Relaxed structures from a DFT study of Si substituting for Co at the coincidence interface of B20 CoSi(001) with TiN(001)

They can include metastable forms and reference structures, such as a clean host or a free molecule. Learned potentials proposed many of the starting structures, and made any amorphous part.

A periodic cell (Co47N36Si49Ti36), relaxed in r2SCAN with the first 34 atoms held:
168
Lattice="8.7644 0 0 0 8.7644 0 0.3739 -0.2169 22.9423" pbc="T T T"
N 5.925 0.057 19.01
N 5.936 2.935 19.006
N 8.79 2.94 19.036
N 2.962 5.871 19.044
Ti 4.413 7.338 19.049
N 2.968 0.06 19.062
N 8.785 0.053 19.064
N 2.959 2.928 19.065
Ti 4.426 4.424 19.058
Ti 1.547 7.343 19.135
Ti 1.506 1.495 19.152
Ti 1.539 4.403 19.208
Ti 7.34 4.397 19.209
N 8.827 5.878 19.2
Ti 7.326 7.345 19.234
Ti 4.462 1.491 19.299
N 5.85 5.879 19.279
Ti 7.349 1.504 19.689
Co 0.425 5.918 21.166
Co 5.097 5.923 21.295
Si 8.553 8.206 21.546
Co 5.052 1.561 21.612
Si 8.507 3.62 21.563
Si 4.158 3.701 21.565
Si 4.182 8.142 21.558
Co 0.649 1.554 21.657
Si 2.824 1.479 22.137
Si 2.768 5.881 22.097
Si 7.205 1.49 22.332
Co 1.906 3.776 22.336
Si 7.161 5.866 22.259
Co 1.953 8.06 22.337
Co 6.333 3.729 22.407
Co 6.362 8.09 22.392
Co 3.709 3.013 0.726
Si 0.211 5.251 0.705
Si 4.587 5.252 0.694
Co 3.731 7.354 0.672
Co 8.136 7.358 0.671
Si 0.252 0.838 0.774
Si 4.604 0.837 0.768
Co 8.119 3.032 0.774
Si 1.577 3.04 1.53
Si 1.594 7.409 1.517
Si 5.974 7.419 1.54
Co 2.462 0.798 1.602
Co 6.853 0.801 1.613
Si 5.952 3.049 1.563
Co 2.453 5.193 1.573
Co 6.838 5.202 1.596
Co 0.249 1.72 2.891
Co 4.625 1.721 2.885
Si 3.752 3.874 2.919
Si 8.143 3.88 2.938
Co 0.247 6.111 2.865
Co 4.619 6.108 2.859
Si 3.756 8.242 2.916
Si 8.15 8.242 2.917
Si 2.386 1.674 3.732
Si 6.763 1.679 3.737
Si 2.382 6.059 3.717
Si 6.76 6.063 3.722
Co 1.518 3.916 3.778
Co 5.889 3.924 3.78
Co 1.519 8.294 3.782
Co 5.894 8.298 3.774
Si 0.173 0.846 5.103
Si 4.553 0.855 5.106
Co 3.691 3.006 5.058
Co 8.07 2.999 5.055
Si 0.186 5.239 5.086
Si 4.556 5.247 5.095
Co 3.681 7.389 5.063
Co 8.071 7.379 5.05
Si 1.543 3.033 5.899
Si 5.92 3.056 5.914
Co 6.8 5.207 5.944
Si 1.536 7.428 5.939
Si 5.912 7.439 5.904
Co 2.4 0.792 5.973
Co 6.782 0.817 5.958
Co 2.408 5.205 5.951
Co 0.204 1.714 7.231
Co 4.604 1.727 7.243
Co 0.194 6.103 7.236
Co 4.586 6.135 7.225
Si 3.73 3.89 7.28
Si 8.095 3.867 7.265
Si 8.068 8.226 7.276
Si 3.71 8.274 7.311
Si 2.353 1.651 8.093
Si 6.727 1.683 8.114
Co 1.502 3.895 8.068
Co 5.863 3.981 8.114
Si 2.332 6.074 8.105
Si 6.747 6.137 8.057
Co 5.891 8.316 8.159
Co 1.329 8.244 8.269
Co 3.669 2.996 9.399
Co 8.005 3.026 9.39
Co 3.648 7.418 9.394
Si 0.204 5.122 9.469
Si 4.565 0.876 9.62
Si 0.236 1.042 9.567
Si 4.541 5.269 9.582
Si 8.135 7.541 9.959
Si 1.483 3.039 10.199
Si 5.841 3.064 10.175
Co 2.358 5.215 10.231
Co 6.87 5.41 10.184
Co 2.367 0.801 10.264
Si 5.71 7.414 10.314
Co 6.87 0.738 10.377
Si 1.76 7.396 10.636
Ti 8.845 5.872 12.112
Ti 2.972 2.945 12.25
Ti 8.847 0.03 12.332
N 7.385 1.459 12.561
Ti 5.925 -0.009 12.723
Ti 3.039 0.072 12.701
N 4.455 1.504 12.743
Ti 5.9 2.937 12.732
Ti 8.844 2.971 12.729
Ti 3.03 5.835 12.69
Ti 5.966 5.881 12.707
N 1.547 7.314 12.69
N 1.526 1.508 12.802
N 1.508 4.441 12.805
N 4.453 4.399 12.755
N 7.434 4.446 12.751
N 4.446 7.321 12.756
N 7.461 7.304 12.82
N 2.989 0.028 14.803
N 5.931 0.028 14.806
N 8.848 0.028 14.813
Ti 1.531 1.495 14.805
Ti 4.434 1.509 14.824
Ti 7.395 1.467 14.787
N 2.981 2.95 14.848
N 5.931 2.948 14.817
N 8.834 2.949 14.82
Ti 1.523 4.408 14.805
Ti 7.396 4.435 14.83
N 2.988 5.872 14.814
N 5.926 5.868 14.839
Ti 4.477 7.333 14.843
Ti 7.424 7.322 14.839
Ti 4.436 4.39 14.854
N 8.848 5.868 14.943
Ti 1.514 7.333 14.853
N 7.374 1.49 16.922
Ti 2.99 0.043 16.968
Ti 8.794 0.037 17.033
Ti 5.933 0.061 16.972
N 1.512 1.489 17.005
N 4.447 1.496 17
Ti 5.918 2.924 16.965
Ti 8.799 2.941 16.993
Ti 2.991 2.95 17.018
N 4.447 4.406 16.989
N 7.367 4.419 17.046
Ti 2.963 5.863 16.965
Ti 5.912 5.873 16.983
N 1.511 7.342 17.03
N 4.447 7.336 16.986
N 1.513 4.41 17.055
Ti 8.827 5.876 17.077
N 7.369 7.331 17.055

A periodic cell (Co47N36Si49Ti36), relaxed in r2SCAN with the first 34 atoms held:
168
Lattice="8.7644 0 0 0 8.7644 0 0.3739 -0.2169 22.9423" pbc="T T T"
N 5.925 0.057 19.01
N 5.936 2.935 19.006
N 8.79 2.94 19.036
N 2.962 5.871 19.044
Ti 4.413 7.338 19.049
N 2.968 0.06 19.062
N 8.785 0.053 19.064
N 2.959 2.928 19.065
Ti 4.426 4.424 19.058
Ti 1.547 7.343 19.135
Ti 1.506 1.495 19.152
Ti 1.539 4.403 19.208
Ti 7.34 4.397 19.209
N 8.827 5.878 19.2
Ti 7.326 7.345 19.234
Ti 4.462 1.491 19.299
N 5.85 5.879 19.279
Ti 7.349 1.504 19.689
Co 0.425 5.918 21.166
Co 5.097 5.923 21.295
Si 8.553 8.206 21.546
Co 5.052 1.561 21.612
Si 8.507 3.62 21.563
Si 4.158 3.701 21.565
Si 4.182 8.142 21.558
Co 0.649 1.554 21.657
Si 2.824 1.479 22.137
Si 2.768 5.881 22.097
Si 7.205 1.49 22.332
Co 1.906 3.776 22.336
Si 7.161 5.866 22.259
Co 1.953 8.06 22.337
Co 6.333 3.729 22.407
Co 6.362 8.09 22.392
Co 3.736 3.008 0.732
Si 0.23 5.25 0.715
Si 4.607 5.251 0.701
Co 3.754 7.349 0.676
Co 8.155 7.352 0.676
Si 0.273 0.836 0.778
Si 4.628 0.835 0.772
Co 8.142 3.027 0.779
Si 1.604 3.035 1.525
Si 1.619 7.401 1.518
Si 6 7.415 1.546
Co 2.491 0.787 1.608
Co 6.883 0.792 1.625
Si 5.982 3.044 1.566
Co 2.479 5.187 1.582
Co 6.863 5.199 1.61
Co 0.3 1.713 2.906
Co 4.679 1.706 2.898
Si 3.808 3.871 2.917
Si 8.187 3.878 2.939
Co 0.287 6.104 2.888
Co 4.664 6.099 2.878
Si 3.804 8.23 2.927
Si 8.193 8.233 2.932
Si 2.455 1.653 3.718
Si 2.433 6.054 3.728
Si 6.812 6.06 3.743
Si 6.825 1.663 3.751
Co 1.572 3.93 3.773
Co 5.948 3.912 3.795
Co 1.566 8.272 3.792
Co 5.953 8.283 3.803
Si 0.236 0.825 5.122
Si 4.634 0.835 5.117
Co 3.782 3.001 5.059
Co 8.139 2.995 5.07
Si 0.237 5.227 5.12
Si 4.626 5.246 5.109
Co 3.74 7.353 5.088
Co 8.145 7.365 5.096
Si 1.62 2.958 5.781
Co 2.483 0.777 5.948
Si 6.006 3.018 5.913
Si 1.592 7.395 5.941
Co 6.884 0.791 6.014
Co 6.843 5.218 5.977
Si 5.998 7.425 5.955
Co 2.459 5.099 6.088
Si 3.96 3.866 7.227
Co 4.714 1.686 7.268
Co 0.383 1.808 7.258
Si 8.069 3.861 7.268
Co 0.318 5.991 7.323
Co 4.697 6.101 7.283
Si 3.844 8.242 7.328
Si 8.179 8.209 7.35
Si 2.507 1.5 8.099
Si 1.6 3.926 8.131
Si 2.494 6.198 8.127
Co 1.528 8.262 8.134
Si 6.838 1.638 8.171
Co 5.966 3.941 8.166
Si 6.825 6.061 8.21
Co 5.974 8.29 8.224
Co 3.621 2.983 9.3
Co 8.187 3.007 9.361
Co 3.789 7.392 9.484
Si 0.244 0.836 9.596
Si 0.167 5.235 9.639
Co 8.162 7.379 9.556
Si 4.628 0.816 9.709
Si 4.613 5.231 9.698
Si 5.827 2.967 10.14
Co 2.379 5.125 10.138
Co 2.429 0.748 10.269
Si 1.492 2.89 10.337
Si 1.631 7.363 10.398
Si 6.022 7.383 10.371
Co 6.87 0.935 10.504
Co 6.843 5.036 10.482
Ti 8.831 0.029 12.244
Ti 8.824 5.902 12.215
Ti 2.957 2.954 12.302
N 7.347 1.454 12.523
Ti 2.976 0.053 12.647
N 7.355 4.467 12.585
Ti 5.877 -0.016 12.682
Ti 5.884 2.96 12.704
Ti 8.818 2.978 12.695
Ti 2.978 5.86 12.703
Ti 5.884 5.927 12.672
N 1.504 7.328 12.677
N 1.468 1.493 12.818
N 4.422 1.508 12.757
N 4.412 4.415 12.77
N 1.466 4.452 12.815
N 4.376 7.339 12.781
N 7.443 7.331 12.832
N 2.956 0.037 14.801
N 5.902 0.037 14.796
N 8.816 0.037 14.832
Ti 1.498 1.5 14.797
Ti 4.407 1.51 14.807
Ti 7.373 1.468 14.763
N 2.954 2.956 14.832
N 5.898 2.955 14.794
N 8.799 2.956 14.797
Ti 1.489 4.412 14.801
Ti 4.409 4.4 14.847
Ti 7.363 4.447 14.831
N 2.955 5.878 14.811
N 5.897 5.878 14.825
Ti 7.388 7.335 14.816
N 8.814 5.875 14.908
Ti 1.478 7.343 14.867
Ti 4.441 7.346 14.851
N 7.357 1.496 16.899
Ti 2.977 0.046 16.975
Ti 8.781 0.041 17.035
Ti 5.915 0.067 16.978
N 1.497 1.492 17.006
N 4.434 1.499 16.993
Ti 5.906 2.928 16.96
Ti 8.785 2.947 16.984
Ti 2.978 2.953 17.016
N 4.434 4.409 16.985
N 7.351 4.419 17.018
Ti 2.948 5.867 16.961
Ti 5.9 5.876 16.984
N 1.497 7.346 17.031
N 4.434 7.34 16.985
N 1.498 4.413 17.051
Ti 8.811 5.877 17.072
N 7.355 7.334 17.051

A slab (Co47N36Si49Ti36, net moment 3 μB), relaxed in r2SCAN with the first 34 atoms held:
168
Lattice="8.7644 0 0 0 8.7644 0 0 0 33.68" pbc="T T F"
N 5.925 0.057 12.906
N 0.026 2.94 12.932
N 5.936 2.935 12.901
N 2.962 5.871 12.94
Ti 4.413 7.338 12.945
N 0.021 0.053 12.96
N 2.968 0.06 12.958
Ti 1.506 1.495 13.048
N 2.959 2.928 12.961
Ti 4.426 4.424 12.954
Ti 1.547 7.343 13.03
Ti 1.539 4.403 13.104
Ti 7.34 4.397 13.105
N 0.063 5.878 13.096
Ti 7.326 7.345 13.13
Ti 4.462 1.491 13.195
N 5.85 5.879 13.174
Ti 7.349 1.504 13.584
Co 0.425 5.918 15.061
Co 5.097 5.923 15.191
Si 8.553 8.206 15.441
Co 5.052 1.561 15.507
Si 8.507 3.62 15.458
Si 4.158 3.701 15.461
Si 4.182 8.142 15.454
Co 0.649 1.554 15.553
Si 2.824 1.479 16.033
Si 2.768 5.881 15.992
Si 7.205 1.49 16.228
Co 1.906 3.776 16.232
Si 7.161 5.866 16.155
Co 1.953 8.06 16.233
Co 6.333 3.729 16.303
Co 6.362 8.09 16.288
N 1.509 1.493 6.53
N 4.429 1.494 6.511
N 7.352 1.493 6.497
N 1.51 4.419 6.54
N 4.427 4.417 6.543
N 7.352 4.42 6.538
N 1.509 7.334 6.548
N 4.428 7.335 6.54
N 7.353 7.333 6.538
Ti 0.048 0.032 6.705
Ti 2.967 0.035 6.708
Ti 5.892 0.03 6.698
Ti 0.048 2.956 6.702
Ti 2.967 2.953 6.707
Ti 5.892 2.958 6.698
Ti 0.043 5.875 6.743
Ti 2.968 5.876 6.726
Ti 5.897 5.877 6.731
N 0.045 0.035 8.723
N 2.968 0.034 8.712
N 5.895 0.037 8.709
Ti 1.502 1.494 8.748
Ti 4.429 1.495 8.713
Ti 7.358 1.495 8.695
N 0.045 2.952 8.72
N 2.969 2.954 8.715
N 5.894 2.951 8.708
Ti 1.5 4.409 8.75
N 2.967 5.875 8.719
N 5.894 5.876 8.748
Ti 7.354 7.338 8.746
Ti 4.434 4.41 8.768
Ti 7.355 4.413 8.75
N 0.048 5.876 8.773
Ti 1.501 7.341 8.771
Ti 4.434 7.341 8.765
N 7.357 1.494 10.832
Ti 2.952 5.871 10.845
Ti 0.014 0.045 10.902
Ti 2.98 0.045 10.86
Ti 5.913 0.063 10.866
N 1.499 1.493 10.894
N 4.435 1.496 10.885
Ti 0.023 2.946 10.894
Ti 2.974 2.946 10.868
Ti 5.916 2.923 10.864
N 1.5 4.407 10.939
N 4.438 4.41 10.883
N 7.351 4.419 10.933
Ti 0.044 5.872 10.917
Ti 5.899 5.878 10.879
N 1.498 7.346 10.931
N 4.437 7.34 10.878
N 7.351 7.332 10.938
Co 4.112 7.136 17.519
Co 8.518 7.138 17.517
Si 0.64 0.621 17.62
Si 4.993 0.621 17.615
Co 4.094 2.793 17.576
Co 8.499 2.812 17.622
Si 0.597 5.03 17.56
Si 4.972 5.031 17.553
Si 1.967 2.822 18.386
Si 6.342 2.828 18.421
Co 2.845 4.965 18.43
Si 1.98 7.188 18.369
Si 6.364 7.199 18.393
Co 2.86 0.567 18.46
Co 7.25 0.573 18.469
Co 7.231 4.973 18.453
Co 0.659 1.499 19.749
Co 5.036 1.498 19.745
Co 0.65 5.886 19.727
Co 5.03 5.881 19.721
Si 4.158 3.649 19.787
Si 8.55 3.655 19.804
Si 4.168 8.019 19.783
Si 8.555 8.02 19.784
Si 2.799 1.453 20.602
Si 7.182 1.451 20.611
Si 2.796 5.834 20.581
Si 7.174 5.838 20.6
Co 1.93 8.073 20.639
Co 6.31 8.069 20.645
Co 1.928 3.693 20.651
Co 6.306 3.694 20.655
Co 4.115 2.772 21.934
Co 8.504 2.773 21.94
Co 4.114 7.153 21.926
Co 8.497 7.163 21.928
Si 0.609 0.632 21.985
Si 4.988 0.628 21.98
Si 0.598 5.015 21.966
Si 4.987 5.013 21.972
Si 1.977 2.824 22.798
Si 6.359 2.819 22.79
Co 2.837 4.957 22.826
Co 7.229 4.965 22.841
Si 1.968 7.21 22.767
Si 6.353 7.203 22.791
Co 2.849 0.583 22.854
Co 7.221 0.586 22.853
Co 0.682 1.515 24.14
Co 5.048 1.51 24.136
Co 0.654 5.888 24.112
Co 5.038 5.876 24.119
Si 8.552 3.644 24.189
Si 4.167 3.653 24.184
Si 4.172 8.036 24.205
Si 8.539 8.037 24.186
Si 2.797 5.877 24.894
Si 7.173 1.441 25.016
Si 2.81 1.457 24.998
Co 6.307 3.659 25.019
Si 7.176 5.838 24.98
Co 1.917 8.055 25.007
Co 6.302 8.054 25.021
Co 1.95 3.746 25.093
Co 8.524 2.749 26.315
Co 4.123 2.793 26.323
Co 4.051 7.066 26.319
Co 8.534 7.121 26.313
Si 0.61 0.579 26.517
Si 0.556 4.988 26.451
Si 5.107 5.024 26.465
Si 5.026 0.592 26.573
Co 2.845 0.545 27.1
Co 7.198 0.536 27.139
Co 7.2 4.923 27.137
Si 1.887 2.582 27.22
Si 6.376 2.745 27.204
Si 2.893 4.778 27.235
Si 6.36 7.141 27.192
Si 1.916 7.263 27.211

A slab (Co47N36Si49Ti36, net moment 1.3 μB), relaxed in r2SCAN with the first 34 atoms held:
168
Lattice="8.7644 0 0 0 8.7644 0 0 0 33.68" pbc="T T F"
N 5.925 0.057 12.906
N 0.026 2.94 12.932
N 5.936 2.935 12.901
N 2.962 5.871 12.94
Ti 4.413 7.338 12.945
N 0.021 0.053 12.96
N 2.968 0.06 12.958
Ti 1.506 1.495 13.048
N 2.959 2.928 12.961
Ti 4.426 4.424 12.954
Ti 1.547 7.343 13.03
Ti 1.539 4.403 13.104
Ti 7.34 4.397 13.105
N 0.063 5.878 13.096
Ti 7.326 7.345 13.13
Ti 4.462 1.491 13.195
N 5.85 5.879 13.174
Ti 7.349 1.504 13.584
Co 0.425 5.918 15.061
Co 5.097 5.923 15.191
Si 8.553 8.206 15.441
Co 5.052 1.561 15.507
Si 8.507 3.62 15.458
Si 4.158 3.701 15.461
Si 4.182 8.142 15.454
Co 0.649 1.554 15.553
Si 2.824 1.479 16.033
Si 2.768 5.881 15.992
Si 7.205 1.49 16.228
Co 1.906 3.776 16.232
Si 7.161 5.866 16.155
Co 1.953 8.06 16.233
Co 6.333 3.729 16.303
Co 6.362 8.09 16.288
N 1.508 1.493 6.53
N 4.429 1.494 6.511
N 7.352 1.493 6.497
N 1.51 4.418 6.54
N 4.427 4.417 6.543
N 7.352 4.42 6.538
N 1.509 7.334 6.548
N 4.428 7.335 6.54
N 7.353 7.333 6.538
Ti 0.048 0.031 6.705
Ti 2.967 0.035 6.708
Ti 5.892 0.029 6.698
Ti 0.048 2.956 6.702
Ti 2.967 2.953 6.707
Ti 5.892 2.958 6.698
Ti 0.043 5.875 6.743
Ti 2.967 5.876 6.726
Ti 5.896 5.876 6.731
N 0.045 0.035 8.723
N 2.968 0.034 8.712
N 5.894 0.037 8.709
Ti 1.502 1.494 8.748
Ti 4.429 1.495 8.713
Ti 7.358 1.495 8.695
N 0.045 2.951 8.72
N 2.969 2.954 8.715
N 5.894 2.951 8.708
Ti 1.5 4.409 8.75
N 2.967 5.875 8.719
N 5.893 5.876 8.748
Ti 7.354 7.338 8.746
Ti 4.434 4.41 8.768
Ti 7.354 4.413 8.75
N 0.048 5.876 8.773
Ti 1.501 7.341 8.771
Ti 4.434 7.341 8.764
N 7.357 1.494 10.832
Ti 2.952 5.871 10.845
Ti 0.014 0.045 10.902
Ti 2.98 0.045 10.86
Ti 5.913 0.063 10.866
N 1.499 1.493 10.894
N 4.435 1.496 10.885
Ti 0.023 2.946 10.894
Ti 2.973 2.946 10.868
Ti 5.915 2.922 10.864
N 1.5 4.407 10.939
N 4.438 4.41 10.883
N 7.351 4.419 10.933
Ti 0.044 5.872 10.917
Ti 5.899 5.878 10.879
N 1.498 7.346 10.931
N 4.437 7.34 10.878
N 7.351 7.332 10.938
Co 4.11 7.135 17.518
Co 8.517 7.139 17.515
Si 0.64 0.622 17.62
Si 4.993 0.62 17.615
Co 4.091 2.793 17.576
Co 8.498 2.812 17.622
Si 0.596 5.03 17.56
Si 4.971 5.03 17.554
Si 1.966 2.822 18.388
Si 6.342 2.828 18.422
Co 2.845 4.964 18.432
Si 1.979 7.187 18.37
Si 6.363 7.199 18.393
Co 2.859 0.565 18.46
Co 7.251 0.572 18.468
Co 7.23 4.971 18.452
Co 0.66 1.497 19.749
Co 5.036 1.496 19.744
Co 0.652 5.885 19.727
Co 5.03 5.882 19.722
Si 4.159 3.65 19.788
Si 8.551 3.656 19.805
Si 4.166 8.018 19.783
Si 8.558 8.019 19.784
Si 2.799 1.45 20.601
Si 7.181 1.451 20.611
Si 2.792 5.833 20.59
Si 7.174 5.833 20.598
Co 1.931 8.069 20.646
Co 6.309 8.072 20.644
Co 1.931 3.695 20.653
Co 6.303 3.695 20.656
Co 4.112 2.773 21.935
Co 8.495 2.771 21.934
Co 4.103 7.153 21.93
Co 8.491 7.153 21.918
Si 0.602 0.616 21.989
Si 4.991 0.631 21.983
Si 0.606 5.015 21.974
Si 4.985 5.016 21.979
Co 2.836 0.586 22.847
Si 1.969 2.819 22.785
Si 6.363 2.829 22.802
Si 1.964 7.211 22.807
Si 6.354 7.207 22.779
Co 7.232 0.579 22.85
Co 2.847 4.967 22.852
Co 7.224 4.972 22.85
Co 0.662 1.5 24.136
Co 5.059 1.519 24.124
Co 0.643 5.88 24.108
Co 5.055 5.903 24.116
Si 8.531 3.648 24.192
Si 4.175 3.665 24.193
Si 4.142 8.042 24.177
Si 8.512 7.985 24.254
Si 7.177 1.429 25.025
Si 2.81 1.452 24.997
Co 1.916 3.66 24.99
Co 6.31 3.723 25.021
Si 2.741 5.853 24.998
Si 7.25 5.92 25.024
Co 6.279 8.068 24.984
Co 1.89 8.07 25.058
Co 8.512 2.744 26.304
Co 4.184 2.767 26.302
Co 4.107 7.145 26.266
Si 0.647 4.955 26.49
Si 0.682 0.64 26.595
Si 5.073 0.632 26.562
Si 5.043 4.99 26.554
Co 2.872 0.585 27.108
Co 2.83 4.937 27.084
Co 7.303 5.133 27.112
Si 6.206 7.141 27.08
Co 7.294 0.409 27.155
Si 2.026 2.765 27.172
Si 6.403 2.808 27.167
Si 2.054 7.174 27.287
Si 8.416 7.126 27.886

A slab (Co47N36Si49Ti36, net moment 1.9 μB), relaxed in r2SCAN with the first 34 atoms held:
168
Lattice="8.7644 0 0 0 8.7644 0 0 0 33.68" pbc="T T F"
N 5.925 0.057 12.906
N 0.026 2.94 12.932
N 5.936 2.935 12.901
N 2.962 5.871 12.94
Ti 4.413 7.338 12.945
N 0.021 0.053 12.96
N 2.968 0.06 12.958
Ti 1.506 1.495 13.048
N 2.959 2.928 12.961
Ti 4.426 4.424 12.954
Ti 1.547 7.343 13.03
Ti 1.539 4.403 13.104
Ti 7.34 4.397 13.105
N 0.063 5.878 13.096
Ti 7.326 7.345 13.13
Ti 4.462 1.491 13.195
N 5.85 5.879 13.174
Ti 7.349 1.504 13.584
Co 0.425 5.918 15.061
Co 5.097 5.923 15.191
Si 8.553 8.206 15.441
Co 5.052 1.561 15.507
Si 8.507 3.62 15.458
Si 4.158 3.701 15.461
Si 4.182 8.142 15.454
Co 0.649 1.554 15.553
Si 2.824 1.479 16.033
Si 2.768 5.881 15.992
Si 7.205 1.49 16.228
Co 1.906 3.776 16.232
Si 7.161 5.866 16.155
Co 1.953 8.06 16.233
Co 6.333 3.729 16.303
Co 6.362 8.09 16.288
Si 1.513 4.433 4.874
N 4.43 1.497 6.506
N 7.351 1.497 6.493
N 4.43 7.341 6.537
N 7.352 7.338 6.531
N 1.51 1.477 6.574
Ti 0.014 2.929 6.609
Ti 3.001 2.928 6.609
N 4.45 4.422 6.587
N 7.335 4.423 6.581
Ti 0.014 5.908 6.636
Ti 3.002 5.913 6.623
N 1.512 7.357 6.594
Ti 0.05 0.034 6.706
Ti 2.965 0.041 6.71
Ti 5.893 0.034 6.709
Ti 5.892 2.966 6.701
N 1.508 4.421 6.695
Ti 5.899 5.877 6.732
N 0.049 0.037 8.722
N 2.969 0.037 8.711
N 5.893 0.037 8.716
Ti 1.502 1.508 8.747
Ti 4.436 1.498 8.72
Ti 7.354 1.49 8.7
N 0.048 2.956 8.691
N 2.968 2.955 8.687
N 5.895 2.957 8.709
Ti 1.508 4.414 8.691
Ti 7.366 4.416 8.748
N 0.049 5.876 8.737
N 2.967 5.879 8.691
N 5.895 5.876 8.746
Ti 4.417 4.413 8.765
Ti 1.502 7.329 8.767
Ti 4.435 7.342 8.776
Ti 7.355 7.346 8.752
N 7.361 1.498 10.829
Ti 0.017 0.045 10.897
Ti 2.976 0.045 10.858
Ti 5.912 0.063 10.853
N 1.5 1.497 10.896
N 4.433 1.499 10.884
Ti 0.022 2.947 10.912
Ti 5.916 2.927 10.863
Ti 2.976 2.95 10.886
N 1.499 4.408 10.916
N 4.436 4.411 10.883
N 7.354 4.421 10.936
Ti 0.047 5.873 10.946
Ti 2.953 5.87 10.866
Ti 5.901 5.875 10.871
N 1.499 7.344 10.932
N 4.434 7.34 10.877
N 7.354 7.33 10.934
Co 4.111 7.135 17.518
Co 8.518 7.139 17.517
Si 0.64 0.621 17.62
Si 4.993 0.621 17.615
Co 4.092 2.793 17.576
Co 8.498 2.813 17.622
Si 0.597 5.031 17.561
Si 4.971 5.03 17.554
Si 1.966 2.822 18.387
Si 6.343 2.828 18.422
Co 2.844 4.965 18.431
Si 1.979 7.187 18.37
Si 6.363 7.199 18.394
Co 2.86 0.566 18.461
Co 7.251 0.572 18.468
Co 7.231 4.972 18.453
Co 0.659 1.499 19.748
Co 5.037 1.498 19.743
Co 0.651 5.885 19.729
Co 5.031 5.88 19.721
Si 4.158 3.649 19.788
Si 8.551 3.656 19.805
Si 4.168 8.018 19.781
Si 8.556 8.018 19.785
Si 2.799 1.452 20.601
Si 7.182 1.45 20.61
Si 2.795 5.832 20.587
Si 7.174 5.835 20.601
Co 1.929 8.068 20.643
Co 6.311 8.069 20.642
Co 1.929 3.697 20.654
Co 6.304 3.695 20.655
Co 4.11 2.776 21.936
Co 8.498 2.772 21.935
Co 4.116 7.15 21.919
Co 8.499 7.155 21.927
Si 0.608 0.626 21.983
Si 4.992 0.629 21.975
Si 0.603 5.014 21.977
Si 4.981 5.011 21.978
Co 2.848 0.583 22.834
Si 1.973 2.826 22.794
Si 6.357 2.823 22.791
Co 2.839 4.966 22.849
Co 7.224 4.962 22.845
Si 1.98 7.195 22.782
Si 6.358 7.199 22.785
Co 7.224 0.58 22.852
Co 0.671 1.514 24.13
Co 5.058 1.514 24.118
Co 0.649 5.883 24.125
Co 5.045 5.888 24.12
Si 8.536 3.638 24.188
Si 4.154 3.661 24.21
Si 4.167 8.031 24.176
Si 8.537 8.03 24.19
Si 2.817 1.447 24.964
Si 7.187 1.441 25.015
Co 6.304 3.657 25.031
Si 2.777 5.817 25.025
Si 7.156 5.825 25.009
Co 6.296 8.048 25.011
Co 1.913 8.062 24.977
Co 1.914 3.708 25.058
Co 4.146 2.759 26.304
Co 8.546 2.758 26.333
Co 4.115 7.093 26.272
Co 8.55 7.11 26.316
Si 0.575 4.98 26.424
Si 4.947 4.966 26.515
Si 0.652 0.571 26.551
Si 5.055 0.59 26.567
Co 2.879 0.538 27.057
Co 7.228 0.525 27.13
Si 1.992 2.615 27.097
Co 7.161 4.92 27.146
Si 2.012 7.215 27.147
Si 6.373 2.722 27.193
Si 6.358 7.13 27.18
